Relaxed surfaces of BaPdGe (P213)

Miller indices refer to the conventional cell with roughly a = 6.9 Å. A slab's termination, or an adsorbate's site, needn't be the most stable one. Unless it was free, the lattice is the bulk crystal's, which may come from another functional.

A (110) slab (8 Ba, 8 Ge and 8 Pd atoms), relaxed in r2SCAN:
24
Lattice="6.8063 0 0 0 9.6255 0 0 0 25.1864" pbc="T T F"
Ba 4.062 6.909 8.149
Ba 2.644 1.431 8.936
Ge 0.698 8.146 8.864
Pd 4.554 3.896 9.422
Pd 5.744 9.5 9.789
Ge 6.261 2.23 9.862
Ge 2.628 4.856 10.492
Pd 2.288 7.29 10.506
Ba 6.13 5.883 11.346
Pd 1.053 3.23 11.41
Ge 4.04 8.768 11.359
Ba 0.738 9.622 12.492
Ba 4.141 2.41 12.694
Ge 0.637 3.264 13.827
Ba 2.727 6.149 13.84
Pd 4.456 8.802 13.776
Pd 5.691 4.742 14.68
Ge 6.032 7.176 14.695
Ge 2.857 0.176 15.325
Pd 2.341 2.532 15.397
Pd 1.151 8.135 15.764
Ba 6.048 0.975 16.25
Ge 4.101 3.886 16.322
Ba 0.659 5.123 17.037

A (110) slab with H added as an adsorbate (8 Ba, 8 Ge, 1 H and 8 Pd atoms), relaxed in r2SCAN with the first 16 atoms held:
25
Lattice="6.8063 0 0 0 9.6255 0 0 0 25.1864" pbc="T T F"
Ba 4.062 6.909 6.899
Ge 0.698 8.146 7.614
Ba 2.644 1.431 7.686
Pd 4.554 3.896 8.172
Pd 5.744 9.5 8.539
Ge 6.261 2.23 8.612
Ge 2.628 4.856 9.242
Pd 2.288 7.29 9.256
Ba 6.13 5.883 10.096
Ge 4.04 8.768 10.109
Pd 1.053 3.23 10.16
Ba 0.738 9.622 11.242
Ba 4.141 2.41 11.444
Pd 4.456 8.802 12.526
Ge 0.637 3.264 12.577
Ba 2.727 6.149 12.59
Pd 5.721 4.79 13.414
Ge 6.13 7.225 13.376
Ge 2.741 0.068 14.028
Pd 2.313 2.455 14.122
Pd 1.078 8.117 14.807
Ge 4.102 3.829 14.97
Ba 5.975 0.854 15.072
Ba 0.61 5.056 15.869
H 0.677 7.731 16.387

A (110) slab with H added as an adsorbate (8 Ba, 8 Ge, 1 H and 8 Pd atoms), relaxed in r2SCAN with the first 16 atoms held:
25
Lattice="6.8063 0 0 0 9.6255 0 0 0 25.1864" pbc="T T F"
Ba 4.062 6.909 6.899
Ge 0.698 8.146 7.614
Ba 2.644 1.431 7.686
Pd 4.554 3.896 8.172
Pd 5.744 9.5 8.539
Ge 6.261 2.23 8.612
Ge 2.628 4.856 9.242
Pd 2.288 7.29 9.256
Ba 6.13 5.883 10.096
Ge 4.04 8.768 10.109
Pd 1.053 3.23 10.16
Ba 0.738 9.622 11.242
Ba 4.141 2.41 11.444
Pd 4.456 8.802 12.526
Ge 0.637 3.264 12.577
Ba 2.727 6.149 12.59
Pd 5.698 4.756 13.433
Ge 6.065 7.197 13.44
Ge 2.86 0.173 14.062
Pd 2.321 2.523 14.173
Pd 1.166 8.133 14.6
Ba 6.057 0.971 15.013
Ge 4.1 3.88 15.056
H 2.436 8.808 15.56
Ba 0.654 5.103 15.814
